Relaxed crystal structures

Ba2PtH6 (Cmce), relaxed in r2SCAN:
{"group": "Cmce", "cell": {"a": 14.505, "b": 5.991, "c": 5.992}, "sites": [["Ba", "8d", 0.3584, 0, 0], ["Pt", "4a", 0, 0, 0], ["H", "8d", 0.114, 0, 0], ["H", "8e", 0.25, 0.2502, 0.25], ["H", "8f", 0, 0.1965, 0.1965]]}

Li2Pt2H5 (Imma), relaxed in r2SCANh:
{"group": "Imma", "cell": {"a": 4.7, "b": 14.021, "c": 4.741}, "sites": [["Li", "8h", 0, 0.1376, 0.4901], ["Pt", "4a", 0, 0, 0], ["Pt", "4e", 0, 0.25, 0.962], ["H", "4c", 0.25, 0.25, 0.25], ["H", "8g", 0.25, 0.0219, 0.25], ["H", "8h", 0, 0.1266, 0.9454]]}

Sr2PtH6 (I4/mmm), relaxed in r2SCAN:
{"group": "I4/mmm", "cell": {"a": 4.548, "c": 12.013}, "sites": [["Sr", "4e", 0, 0, 0.3454], ["Pt", "2a", 0, 0, 0], ["H", "8h", 0.252, 0.252, 0], ["H", "4d", 0, 0.5, 0.25]]}

BaPtH6 (R-3m), relaxed in r2SCAN:
{"group": "R-3m", "cell": {"a": 6.988, "c": 6.879}, "sites": [["Ba", "3a", 0, 0, 0], ["Pt", "3b", 0, 0, 0.5], ["H", "18h", 0.1089, 0.8911, 0.6399]]}

BaPtH4 (Immm), relaxed in r2SCAN:
{"group": "Immm", "cell": {"a": 4.562, "b": 5.042, "c": 7.423}, "sites": [["Ba", "2a", 0, 0, 0], ["Pt", "2c", 0.5, 0.5, 0], ["H", "8l", 0, 0.2337, 0.3462]]}
